Relaxed structures from a DFT study of Ta substituting for Al at the Σ3 (112)[1-10] symmetric tilt grain boundary in CsCl-type NiAl

They can include metastable forms and reference structures, such as a clean host or a free molecule. Learned potentials proposed many of the starting structures, and made any amorphous part.

A periodic cell (Al63Ni64Ta), relaxed in r2SCAN:
128
Lattice="11.455 0 0 0 11.455 0 0 0 11.455" pbc="T T T"
Ni 5.733 5.732 0.001
Ni 8.587 5.732 0.001
Ni 5.731 8.586 0.001
Ni 8.586 8.587 0.001
Ta 1.431 1.432 1.433
Al 4.333 1.432 1.432
Al 7.159 1.432 1.433
Al 9.985 1.432 1.433
Al 1.432 4.334 1.433
Al 4.3 4.301 1.432
Al 7.159 4.297 1.433
Al 10.017 4.301 1.434
Al 1.431 7.159 1.433
Al 4.296 7.159 1.432
Al 7.159 7.159 1.433
Al 10.021 7.16 1.433
Al 1.43 9.984 1.432
Al 4.3 10.017 1.432
Al 7.158 10.022 1.432
Al 10.017 10.018 1.433
Ni 2.879 2.878 2.88
Ni 5.738 2.873 2.874
Ni 8.579 2.873 2.874
Ni 11.439 2.88 2.882
Ni 2.873 5.74 2.875
Ni 5.731 5.731 2.864
Ni 8.586 5.732 2.864
Ni 11.445 5.739 2.874
Ni 2.872 8.579 2.874
Ni 5.73 8.587 2.864
Ni 8.585 8.587 2.864
Ni 11.445 8.579 2.874
Ni 2.878 11.437 2.878
Ni 5.738 11.446 2.873
Ni 8.578 11.446 2.873
Ni 11.437 11.439 2.881
Al 1.431 1.431 4.333
Al 4.3 1.43 4.301
Al 7.158 1.431 4.297
Al 10.017 1.432 4.302
Al 1.432 4.301 4.301
Al 4.306 4.307 4.308
Al 7.158 4.302 4.303
Al 10.01 4.308 4.308
Al 1.43 7.159 4.297
Al 4.302 7.159 4.303
Al 7.158 7.16 4.3
Al 10.016 7.16 4.303
Al 1.43 10.018 4.301
Al 4.307 10.012 4.308
Al 7.158 10.017 4.303
Al 10.01 10.011 4.308
Ni 5.731 0 5.732
Ni 8.587 0.001 5.733
Ni 2.872 2.872 5.739
Ni 5.731 2.864 5.732
Ni 8.586 2.863 5.732
Ni 11.445 2.873 5.74
Ni -0.001 5.731 5.734
Ni 2.862 5.731 5.732
Ni 5.729 5.73 5.731
Ni 8.588 5.73 5.731
Ni 0 8.587 5.733
Ni 2.863 8.588 5.732
Ni 5.729 8.589 5.73
Ni 8.588 8.589 5.731
Ni 2.872 11.446 5.74
Ni 11.445 11.447 5.74
Al 1.431 1.432 7.16
Al 4.296 1.431 7.16
Al 7.159 1.432 7.16
Al 10.021 1.432 7.16
Al 1.431 4.296 7.16
Al 4.301 4.302 7.16
Al 7.159 4.299 7.16
Al 10.015 4.301 7.16
Al 1.431 7.159 7.16
Al 4.299 7.159 7.16
Al 7.159 7.159 7.16
Al 10.018 7.16 7.16
Al 1.431 10.023 7.16
Al 4.302 10.017 7.16
Al 7.158 10.02 7.16
Al 10.016 10.016 7.16
Ni 5.731 0 8.588
Ni 8.587 0 8.588
Ni 2.872 2.872 8.58
Ni 5.73 2.863 8.587
Ni 8.586 2.863 8.588
Ni 11.445 2.873 8.58
Ni -0.001 5.731 8.588
Ni 2.862 5.732 8.587
Ni 5.73 5.73 8.589
Ni 8.588 5.73 8.59
Ni 0 8.587 8.588
Ni 2.863 8.588 8.586
Ni 5.729 8.589 8.589
Ni 8.588 8.589 8.59
Ni 2.872 11.446 8.58
Ni 11.445 11.447 8.581
Al 1.431 1.432 9.987
Al 4.3 1.432 10.019
Al 7.159 1.432 10.023
Al 10.017 1.433 10.019
Al 1.432 4.301 10.019
Al 4.307 4.308 10.012
Al 7.159 4.302 10.017
Al 10.01 4.306 10.012
Al 1.432 7.16 10.023
Al 4.301 7.159 10.017
Al 7.159 7.159 10.02
Al 10.016 7.16 10.017
Al 1.43 10.018 10.018
Al 4.307 10.011 10.012
Al 7.159 10.017 10.018
Al 10.011 10.012 10.012
Ni 2.881 2.88 11.439
Ni 5.739 2.873 11.447
Ni 8.579 2.873 11.447
Ni 11.439 2.882 11.442
Ni 2.872 5.74 11.446
Ni 11.445 5.74 11.446
Ni 2.872 8.579 11.446
Ni 11.444 8.579 11.445
Ni 2.878 11.438 11.438
Ni 5.739 11.446 11.446
Ni 8.579 11.446 11.446
Ni 11.438 11.441 11.44

A periodic cell (Al87Ni88Ta), relaxed in r2SCAN with the first 24 atoms held:
176
Lattice="8.0999 4.9602 0 -8.0999 4.9602 0 0 0 25.9508" pbc="T T T"
Al -1.013 0.835 0
Ni -5.063 3.319 0
Ni -1.013 3.319 0
Ni 3.037 3.319 0
Al -5.063 5.794 0
Al -1.012 5.795 0
Al 3.037 5.795 0
Ni -1.012 8.279 0
Al -3.038 2.48 1.306
Al 1.012 2.48 1.306
Ni -7.088 4.926 1.26
Ni -3.038 4.926 1.26
Ni 1.012 4.926 1.26
Ni 5.063 4.926 1.26
Al -3.037 7.44 1.306
Al 1.012 7.44 1.306
Al -3.038 2.48 24.645
Al 1.012 2.48 24.645
Al -3.037 7.44 24.645
Al 1.012 7.44 24.645
Ni -7.088 4.926 24.691
Ni -3.038 4.926 24.691
Ni 1.012 4.926 24.691
Ni 5.063 4.926 24.691
Ni -5.063 6.607 2.348
Ni -1.013 6.606 2.349
Ni -1.013 1.647 2.35
Al -5.062 4.137 2.38
Al -1.013 4.137 2.38
Al 3.038 4.138 2.378
Ni 3.037 6.607 2.35
Al -1.013 9.098 2.379
Al 1.014 0.831 3.555
Ni -3.038 3.324 3.58
Ni 1.013 3.329 3.577
Ni 5.062 3.326 3.575
Al -3.038 5.788 3.554
Al 1.011 5.791 3.555
Al 5.062 5.79 3.557
Ni 1.012 8.289 3.577
Al -1.013 2.49 4.717
Al 3.037 2.49 4.716
Ni -5.063 4.973 4.728
Ni -1.014 4.973 4.728
Ni 3.033 4.974 4.725
Ni 7.09 4.975 4.724
Al -1.014 7.45 4.716
Al 3.038 7.45 4.718
Ni 1.012 1.679 5.872
Al -3.038 4.148 5.902
Al 5.062 4.148 5.896
Al 1.01 4.151 5.899
Ni -3.038 6.634 5.869
Ni 1.012 6.639 5.872
Ni 5.062 6.635 5.878
Al 1.015 9.111 5.899
Al -1.012 0.834 7.05
Ni -5.064 3.305 7.08
Ni -1.012 3.306 7.08
Ni 3.03 3.306 7.075
Al -5.063 5.792 7.052
Al -1.013 5.792 7.052
Al 3.036 5.794 7.05
Ni -1.005 8.266 7.074
Al -3.038 2.492 8.242
Al 1.014 2.488 8.234
Ni -7.088 4.966 8.224
Ni -3.037 4.969 8.227
Ni 1.012 4.966 8.224
Ni 5.062 4.975 8.21
Al -3.038 7.447 8.214
Al 1.01 7.449 8.234
Ni -1 1.654 9.377
Al -5.062 4.148 9.399
Al -1.014 4.147 9.399
Al 3.033 4.148 9.393
Ni -5.067 6.61 9.38
Ni -1.01 6.609 9.38
Ni 3.023 6.616 9.377
Al -1.008 9.108 9.392
Al 1.026 0.834 10.576
Ni -3.038 3.343 10.614
Ni 1.005 3.317 10.604
Ni 5.062 3.348 10.552
Al -3.038 5.804 10.575
Al 0.998 5.794 10.577
Al 5.061 5.817 10.556
Ni 1.019 8.277 10.604
Al -1.014 2.492 11.659
Al 3.028 2.48 11.666
Ni -5.061 4.994 11.706
Ni -1.015 4.992 11.705
Ni 3.037 5 11.707
Ni 7.087 5 11.705
Al -1.005 7.439 11.667
Al 3.038 7.453 11.659
Ni 0.985 1.63 12.974
Al -3.039 4.135 12.975
Al 1.01 4.119 12.975
Ta 5.061 4.122 12.975
Ni -3.039 6.592 12.974
Ni 1.036 6.591 12.974
Ni 5.062 6.625 12.974
Al 1.012 9.079 12.975
Ni -5.062 4.991 14.242
Ni -1.016 4.992 14.242
Ni 3.036 4.998 14.245
Ni 7.087 5 14.243
Al -1.015 2.491 14.292
Al 3.027 2.478 14.283
Al -1.006 7.439 14.284
Al 3.037 7.45 14.292
Ni -3.04 3.343 15.337
Ni 1.004 3.317 15.346
Ni 1.018 8.277 15.346
Al 1.025 0.833 15.373
Ni 5.06 3.348 15.398
Al -3.039 5.803 15.374
Al 0.997 5.793 15.373
Al 5.062 5.816 15.394
Ni -1 1.655 16.573
Al -5.063 4.147 16.55
Al -1.015 4.147 16.55
Al 3.032 4.147 16.557
Ni -5.068 6.609 16.57
Ni -1.01 6.609 16.57
Ni 3.022 6.614 16.573
Al -1.009 9.108 16.557
Al -3.039 2.491 17.708
Al 1.013 2.488 17.716
Ni -7.088 4.966 17.727
Ni -3.038 4.968 17.723
Ni 1.011 4.965 17.726
Ni 5.062 4.974 17.739
Al -3.039 7.446 17.736
Al 1.009 7.448 17.716
Al -1.013 0.833 18.9
Ni -5.065 3.305 18.87
Ni -1.012 3.305 18.87
Ni 3.029 3.305 18.877
Al -5.063 5.791 18.898
Al -1.014 5.792 18.898
Al 3.036 5.794 18.9
Ni -1.005 8.266 18.876
Al -3.039 4.148 20.048
Ni 1.012 1.678 20.078
Al 5.062 4.147 20.055
Al 1.009 4.15 20.051
Ni -3.039 6.633 20.081
Ni 1.011 6.638 20.078
Ni 5.062 6.635 20.072
Al 1.014 9.11 20.051
Al -1.013 2.489 21.233
Al 3.037 2.489 21.235
Ni -5.063 4.972 21.222
Ni -1.014 4.972 21.222
Ni 3.033 4.974 21.225
Ni 7.09 4.974 21.225
Al -1.014 7.449 21.234
Al 3.037 7.45 21.233
Al 1.013 0.83 22.396
Ni -3.038 3.323 22.37
Ni 1.012 3.328 22.373
Ni 5.062 3.325 22.375
Al -3.038 5.788 22.396
Al 1.01 5.79 22.396
Al 5.062 5.789 22.393
Ni 1.012 8.288 22.373
Ni -1.013 1.647 23.601
Al -5.063 4.137 23.57
Al -1.014 4.137 23.57
Al 3.037 4.138 23.572
Ni -5.063 6.607 23.602
Ni -1.013 6.606 23.602
Ni 3.037 6.607 23.6
Al -1.013 9.098 23.571

A periodic cell (Al87Ni88Ta), relaxed in r2SCAN with the first 24 atoms held:
176
Lattice="8.0999 4.9602 0 -8.0999 4.9602 0 0 0 25.9508" pbc="T T T"
Al -1.013 0.835 0
Ni -5.063 3.319 0
Ni -1.013 3.319 0
Ni 3.037 3.319 0
Al -5.063 5.794 0
Al -1.012 5.795 0
Al 3.037 5.795 0
Ni -1.012 8.279 0
Al -3.038 2.48 1.306
Al 1.012 2.48 1.306
Ni -7.088 4.926 1.26
Ni -3.038 4.926 1.26
Ni 1.012 4.926 1.26
Ni 5.063 4.926 1.26
Al -3.037 7.44 1.306
Al 1.012 7.44 1.306
Al -3.038 2.48 24.645
Al 1.012 2.48 24.645
Al -3.037 7.44 24.645
Al 1.012 7.44 24.645
Ni -7.088 4.926 24.691
Ni -3.038 4.926 24.691
Ni 1.012 4.926 24.691
Ni 5.063 4.926 24.691
Ni -1.013 1.642 2.352
Al -5.063 4.135 2.38
Al -1.013 4.134 2.382
Al 3.037 4.134 2.379
Ni -5.062 6.604 2.35
Ni -1.013 6.603 2.352
Ni 3.036 6.605 2.35
Al -1.013 9.093 2.38
Al 1.012 0.824 3.554
Ni -3.04 3.32 3.579
Ni 1.014 3.32 3.579
Ni 5.061 3.321 3.578
Al -3.038 5.784 3.557
Al 1.011 5.784 3.558
Al 5.062 5.784 3.554
Ni 1.013 8.281 3.578
Al -1.013 2.482 4.716
Al 3.038 2.481 4.718
Ni -5.065 4.966 4.726
Ni -1.014 4.967 4.731
Ni 3.038 4.966 4.726
Ni 7.087 4.967 4.724
Al -1.013 7.441 4.72
Al 3.036 7.441 4.718
Ni 1.011 1.665 5.873
Al -3.039 4.139 5.9
Al 1.013 4.138 5.9
Al 5.064 4.138 5.901
Ni -3.04 6.627 5.878
Ni 1.014 6.627 5.878
Ni 5.062 6.626 5.872
Al 1.01 9.098 5.901
Al -1.013 0.813 7.053
Ni -5.066 3.284 7.078
Ni -1.013 3.286 7.073
Ni 3.04 3.284 7.078
Al -5.064 5.773 7.054
Al -1.013 5.777 7.06
Al 3.037 5.773 7.054
Ni -1.013 8.251 7.078
Al -3.037 2.469 8.234
Al 1.01 2.468 8.234
Ni -7.085 4.948 8.222
Ni -3.046 4.942 8.223
Ni 1.019 4.942 8.223
Ni 5.058 4.948 8.222
Al -3.038 7.427 8.243
Al 1.011 7.427 8.243
Ni -1.014 1.623 9.38
Al -5.057 4.124 9.401
Al -1.013 4.113 9.381
Al 3.031 4.124 9.402
Ni -5.075 6.589 9.382
Ni -1.014 6.593 9.428
Ni 3.048 6.59 9.382
Al -1.014 9.084 9.393
Al 1.014 0.807 10.58
Ni -3.037 3.287 10.611
Ni 1.011 3.285 10.609
Ni 5.055 3.303 10.617
Al -3.06 5.756 10.579
Al 1.034 5.755 10.58
Al 5.06 5.767 10.581
Ni 1.02 8.264 10.616
Al -1.013 2.438 11.664
Al 3.03 2.461 11.669
Ni -1.013 4.907 11.659
Ni -5.066 4.974 11.712
Ni 3.041 4.974 11.712
Ni 7.088 4.957 11.693
Al 3.044 7.421 11.669
Ta -1.013 7.391 11.802
Ni 1.01 1.654 12.973
Al -3.033 4.132 12.971
Al 1.007 4.131 12.971
Al 5.037 4.14 12.995
Ni -3.1 6.589 13.019
Ni 1.073 6.588 13.019
Ni 5.061 6.615 12.975
Al 1.038 9.099 12.996
Ni -5.059 5.037 14.24
Ni 3.032 5.036 14.24
Ni 7.087 4.991 14.205
Ni -1.013 5.08 14.191
Al -1.013 2.514 14.279
Al 3.012 2.526 14.295
Al 3.061 7.486 14.295
Al -1.013 7.491 14.427
Ni -3.025 3.351 15.336
Ni 0.998 3.351 15.337
Al 1.006 0.857 15.367
Ni 5.017 3.365 15.374
Al -3.037 5.814 15.392
Al 1.011 5.814 15.392
Al 5.068 5.818 15.366
Ni 1.056 8.326 15.373
Al -1.013 4.167 16.535
Ni -1.014 1.667 16.558
Al -5.049 4.179 16.555
Al 3.022 4.179 16.555
Ni -5.064 6.641 16.567
Ni -1.013 6.612 16.622
Ni 3.037 6.641 16.566
Al -1.012 9.134 16.564
Al -3.033 2.511 17.707
Al 1.006 2.511 17.707
Ni -7.082 4.998 17.732
Ni -3.027 4.983 17.736
Ni 1.002 4.983 17.737
Ni 5.058 4.997 17.731
Al -3.041 7.473 17.724
Al 1.015 7.474 17.724
Al -1.013 0.849 18.893
Ni -5.056 3.325 18.867
Ni -1.013 3.324 18.878
Ni 3.03 3.326 18.867
Al -5.059 5.812 18.897
Al -1.013 5.805 18.919
Al 3.034 5.812 18.897
Ni -1.012 8.278 18.884
Ni 1.01 1.689 20.07
Al -3.038 4.161 20.055
Al 1.012 4.161 20.055
Al 5.058 4.162 20.05
Ni -3.041 6.649 20.084
Ni 1.014 6.65 20.084
Ni 5.063 6.649 20.069
Al 1.017 9.122 20.05
Al -1.013 2.496 21.233
Al 3.035 2.501 21.232
Ni -5.061 4.986 21.223
Ni -1.013 4.98 21.233
Ni 3.035 4.986 21.224
Ni 7.087 4.979 21.216
Al -1.013 7.458 21.238
Al 3.039 7.462 21.232
Al 1.012 0.835 22.393
Ni -3.036 3.33 22.373
Ni 1.01 3.33 22.373
Ni 5.061 3.332 22.373
Al -3.039 5.795 22.398
Al 1.013 5.795 22.398
Al 5.063 5.795 22.393
Ni 1.014 8.292 22.373
Ni -1.013 1.649 23.6
Al -5.063 4.141 23.57
Al -1.013 4.139 23.574
Al 3.037 4.141 23.571
Ni -5.063 6.611 23.6
Ni -1.012 6.608 23.601
Ni 3.038 6.611 23.6
Al -1.013 9.101 23.569

A periodic cell (Al87Ni88Ta), relaxed in r2SCAN with the first 24 atoms held:
176
Lattice="8.0999 4.9602 0 -8.0999 4.9602 0 0 0 25.9508" pbc="T T T"
Al -1.013 0.835 0
Ni -5.063 3.319 0
Ni -1.013 3.319 0
Ni 3.037 3.319 0
Al -5.063 5.794 0
Al -1.012 5.795 0
Al 3.037 5.795 0
Ni -1.012 8.279 0
Al -3.038 2.48 1.306
Al 1.012 2.48 1.306
Ni -7.088 4.926 1.26
Ni -3.038 4.926 1.26
Ni 1.012 4.926 1.26
Ni 5.063 4.926 1.26
Al -3.037 7.44 1.306
Al 1.012 7.44 1.306
Al -3.038 2.48 24.645
Al 1.012 2.48 24.645
Al -3.037 7.44 24.645
Al 1.012 7.44 24.645
Ni -7.088 4.926 24.691
Ni -3.038 4.926 24.691
Ni 1.012 4.926 24.691
Ni 5.063 4.926 24.691
Ni -1.013 1.649 2.353
Al -5.063 4.141 2.379
Al -1.013 4.141 2.38
Al 3.038 4.141 2.378
Ni -5.064 6.61 2.351
Ni -1.012 6.61 2.351
Ni 3.036 6.609 2.353
Al -1.013 9.101 2.378
Al 1.011 0.838 3.555
Ni -3.038 3.334 3.578
Ni 1.015 3.334 3.577
Ni 5.062 3.335 3.578
Al -3.038 5.797 3.556
Al 1.013 5.798 3.555
Al 5.062 5.798 3.555
Ni 1.011 8.295 3.576
Al -1.013 2.503 4.715
Al 3.038 2.504 4.718
Ni -5.067 4.99 4.725
Ni -1.008 4.989 4.726
Ni 3.037 4.987 4.724
Ni 7.086 4.988 4.724
Al -1.015 7.464 4.718
Al 3.036 7.463 4.715
Ni 1.012 1.69 5.87
Al -3.038 4.164 5.895
Al 1.012 4.162 5.9
Al 5.062 4.164 5.904
Ni 1.011 6.649 5.87
Ni -3.038 6.656 5.87
Ni 5.062 6.651 5.872
Al 1.012 9.122 5.899
Al -1.015 0.849 7.051
Ni -5.066 3.317 7.07
Ni -1.01 3.318 7.07
Ni 3.03 3.327 7.078
Al -5.066 5.809 7.056
Al -1.01 5.809 7.056
Al 3.039 5.809 7.052
Ni -1.007 8.287 7.078
Al -3.038 2.508 8.235
Al 1.001 2.508 8.237
Ni -7.101 4.984 8.222
Ni -3.038 4.993 8.235
Ni 1.025 4.983 8.223
Ni 5.062 4.992 8.229
Al -3.039 7.482 8.23
Al 1.023 7.469 8.236
Ni -1.017 1.651 9.388
Al -5.083 4.144 9.393
Al -0.993 4.143 9.394
Al 3.037 4.157 9.411
Ni -5.086 6.623 9.393
Ni -0.99 6.624 9.393
Ni 3.04 6.613 9.389
Al -1.012 9.117 9.41
Al 1 0.852 10.586
Ni -3.038 3.311 10.617
Ni 1.007 3.345 10.618
Ni 5.063 3.36 10.64
Ta -3.038 5.809 10.625
Al 1.024 5.811 10.587
Al 5.062 5.809 10.589
Ni 1.017 8.305 10.618
Al -1.009 2.508 11.672
Al 3.002 2.534 11.691
Ni -5.098 5.013 11.732
Ni -0.978 5.013 11.731
Ni 3.039 5.035 11.725
Ni 7.086 5.033 11.723
Al -0.978 7.494 11.692
Al 3.033 7.469 11.673
Ni 0.994 1.646 12.987
Al -3.038 4.118 13.001
Al 1.027 4.128 12.996
Al 5.062 4.147 12.991
Ni -3.039 6.632 13.013
Ni 1.028 6.607 12.988
Ni 5.061 6.608 12.982
Al 0.996 9.089 12.996
Ni -5.06 4.999 14.242
Ni -1.016 4.999 14.241
Ni 3.041 4.983 14.249
Ni 7.082 4.983 14.248
Al -1.013 2.474 14.286
Al 3.024 2.48 14.306
Al -1.002 7.44 14.306
Al 3.036 7.434 14.286
Ni -3.038 3.31 15.336
Ni 5.061 3.311 15.335
Al 1.01 0.816 15.368
Ni 1.007 3.304 15.351
Al -3.038 5.779 15.383
Al 1.013 5.776 15.369
Al 5.062 5.784 15.371
Ni 1.016 8.264 15.352
Al -5.061 4.128 16.546
Al -1.016 4.129 16.546
Ni -1.013 1.635 16.564
Al 3.036 4.129 16.55
Ni -5.065 6.587 16.571
Ni -1.012 6.588 16.571
Ni 3.036 6.595 16.564
Al -1.012 9.089 16.55
Al -3.038 2.474 17.71
Al 1.011 2.472 17.713
Ni -7.087 4.948 17.719
Ni 1.012 4.948 17.72
Ni 5.062 4.947 17.713
Ni -3.038 4.953 17.723
Al -3.038 7.435 17.711
Al 1.013 7.432 17.713
Al -1.014 0.817 18.892
Ni -5.062 3.289 18.868
Ni -1.013 3.289 18.869
Ni 3.036 3.289 18.869
Al -5.063 5.777 18.896
Al -1.012 5.777 18.896
Al 3.038 5.777 18.892
Ni -1.011 8.249 18.87
Al -3.038 4.14 20.047
Al 1.012 4.139 20.047
Al 5.062 4.141 20.045
Al 1.012 9.099 20.047
Ni 1.011 1.666 20.075
Ni -3.038 6.629 20.074
Ni 1.012 6.626 20.075
Ni 5.062 6.628 20.075
Al -1.014 2.483 21.231
Al 3.037 2.483 21.231
Ni -5.064 4.967 21.223
Ni -1.013 4.967 21.223
Ni 3.037 4.968 21.221
Ni 7.087 4.969 21.221
Al -1.013 7.443 21.231
Al 3.037 7.443 21.231
Al 1.012 0.825 22.394
Ni -3.038 3.323 22.372
Ni 1.012 3.322 22.372
Ni 5.063 3.323 22.371
Al -3.038 5.786 22.394
Al 1.012 5.785 22.394
Al 5.062 5.786 22.394
Ni 1.012 8.282 22.372
Ni -1.013 1.644 23.6
Al -5.063 4.135 23.57
Al -1.013 4.135 23.57
Al 3.037 4.135 23.569
Ni -5.063 6.605 23.599
Ni -1.012 6.604 23.599
Ni 3.037 6.604 23.6
Al -1.013 9.095 23.569

A periodic cell (Al87Ni88Ta), relaxed in r2SCAN with the first 24 atoms held:
176
Lattice="8.0999 4.9602 0 -8.0999 4.9602 0 0 0 25.9508" pbc="T T T"
Al -1.013 0.835 0
Ni -5.063 3.319 0
Ni -1.013 3.319 0
Ni 3.037 3.319 0
Al -5.063 5.794 0
Al -1.012 5.795 0
Al 3.037 5.795 0
Ni -1.012 8.279 0
Al -3.038 2.48 1.306
Al 1.012 2.48 1.306
Ni -7.088 4.926 1.26
Ni -3.038 4.926 1.26
Ni 1.012 4.926 1.26
Ni 5.063 4.926 1.26
Al -3.037 7.44 1.306
Al 1.012 7.44 1.306
Al -3.038 2.48 24.645
Al 1.012 2.48 24.645
Al -3.037 7.44 24.645
Al 1.012 7.44 24.645
Ni -7.088 4.926 24.691
Ni -3.038 4.926 24.691
Ni 1.012 4.926 24.691
Ni 5.063 4.926 24.691
Ni -1.014 1.647 2.35
Ni -5.064 6.607 2.349
Ni -1.013 6.604 2.35
Ni 3.038 6.608 2.349
Al -5.062 4.138 2.379
Al -1.013 4.136 2.379
Al 3.036 4.138 2.379
Al -1.013 9.097 2.377
Al 1.011 0.833 3.556
Ni -3.038 3.328 3.578
Ni 1.012 3.328 3.579
Ni 5.057 3.332 3.577
Al -3.039 5.791 3.553
Al 1.013 5.791 3.553
Al 5.062 5.793 3.556
Ni 1.018 8.292 3.577
Al -1.013 2.49 4.721
Al 3.038 2.49 4.718
Ni -5.062 4.975 4.724
Ni -1.013 4.975 4.724
Ni 3.035 4.975 4.724
Ni 7.087 4.976 4.716
Al -1.013 7.447 4.704
Al 3.036 7.45 4.719
Ni 1.02 1.681 5.872
Al -3.037 4.15 5.903
Al 1.01 4.15 5.902
Al 5.059 4.149 5.902
Ni -3.04 6.633 5.864
Ni 1.013 6.634 5.864
Ni 5.053 6.643 5.872
Al 1.015 9.109 5.902
Al -1.014 0.844 7.036
Ni -5.052 3.303 7.084
Ni -1.013 3.311 7.084
Ni 3.026 3.303 7.084
Al -5.05 5.792 7.055
Al -1.013 5.784 7.059
Al 3.024 5.792 7.056
Ni -1.013 8.246 7.069
Al -3.041 2.478 8.25
Al 1.015 2.478 8.249
Ni -3.04 4.942 8.241
Ni 1.014 4.941 8.24
Ni -7.078 4.965 8.225
Ni 5.052 4.964 8.227
Al -3.06 7.421 8.237
Al 1.034 7.42 8.238
Ni -1.013 1.662 9.405
Al -5.066 4.129 9.421
Al -1.013 4.129 9.414
Al 3.04 4.129 9.421
Ni -5.064 6.592 9.4
Ni -1.013 6.576 9.4
Ni 3.037 6.592 9.399
Ta -1.013 9.093 9.426
Al 1.034 0.836 10.617
Ni -3.038 3.325 10.637
Ni 1.012 3.323 10.636
Al -3.042 5.781 10.602
Al 1.016 5.781 10.602
Al 5.04 5.798 10.616
Ni 5.055 3.301 10.661
Ni 1.019 8.261 10.66
Al -1.013 2.473 11.688
Al 3.023 2.467 11.689
Ni -5.051 4.982 11.732
Ni -1.012 4.961 11.717
Ni 3.026 4.981 11.731
Al -1.013 7.391 11.721
Al 3.05 7.427 11.688
Ni 7.088 4.99 11.75
Ni 1.021 1.653 13.002
Al -3.036 4.133 12.994
Al 1.009 4.133 12.994
Al 5.06 4.135 13.003
Ni -3.05 6.605 13
Ni 1.021 6.605 13.001
Ni 5.05 6.613 13.002
Al 1.013 9.095 13.003
Ni -5.063 5.022 14.246
Ni -1.014 5.022 14.244
Ni 3.035 5.022 14.246
Al -1.014 2.499 14.297
Al 3.035 2.506 14.301
Ni 7.087 5.017 14.279
Al -1.014 7.468 14.314
Al 3.038 7.466 14.3
Ni -3.038 3.332 15.345
Ni 1.01 3.332 15.345
Al 1.014 0.843 15.382
Ni 5.055 3.333 15.353
Al -3.037 5.801 15.377
Al 1.011 5.801 15.377
Al 5.059 5.803 15.382
Ni 1.018 8.293 15.352
Al -1.013 4.149 16.547
Ni -1.013 1.651 16.573
Al -5.061 4.155 16.551
Al 3.034 4.155 16.551
Ni -5.059 6.618 16.572
Ni -1.014 6.609 16.576
Ni 3.032 6.619 16.572
Al -1.013 9.108 16.561
Al -3.039 2.49 17.715
Al 1.013 2.49 17.715
Ni -7.085 4.966 17.727
Ni -3.036 4.965 17.723
Ni 1.01 4.965 17.723
Ni 5.06 4.967 17.727
Al -3.037 7.45 17.718
Al 1.011 7.45 17.718
Al -1.013 0.83 18.898
Ni -5.064 3.307 18.869
Ni -1.013 3.302 18.866
Ni 3.038 3.307 18.869
Al -5.061 5.793 18.898
Al -1.013 5.79 18.899
Al 3.035 5.794 18.898
Ni -1.013 8.261 18.875
Al -3.038 4.151 20.049
Al 1.011 4.151 20.049
Ni 1.012 1.679 20.078
Al 5.061 4.151 20.051
Ni -3.038 6.639 20.08
Ni 1.01 6.639 20.08
Ni 5.062 6.638 20.077
Al 1.012 9.111 20.051
Al -1.013 2.492 21.232
Al 3.037 2.493 21.233
Ni -5.063 4.977 21.223
Ni -1.014 4.976 21.225
Ni 3.036 4.977 21.223
Ni 7.087 4.976 21.225
Al -1.013 7.452 21.235
Al 3.037 7.453 21.232
Al 1.013 0.831 22.395
Ni -3.037 3.328 22.372
Ni 1.012 3.328 22.373
Ni 5.062 3.328 22.374
Al -3.038 5.791 22.396
Al 1.012 5.791 22.396
Al 5.061 5.791 22.395
Ni 1.012 8.288 22.374
Ni -1.013 1.647 23.6
Al -5.063 4.138 23.57
Al -1.013 4.138 23.571
Al 3.037 4.138 23.57
Ni -5.063 6.607 23.601
Ni -1.013 6.608 23.602
Ni 3.037 6.607 23.6
Al -1.013 9.098 23.571
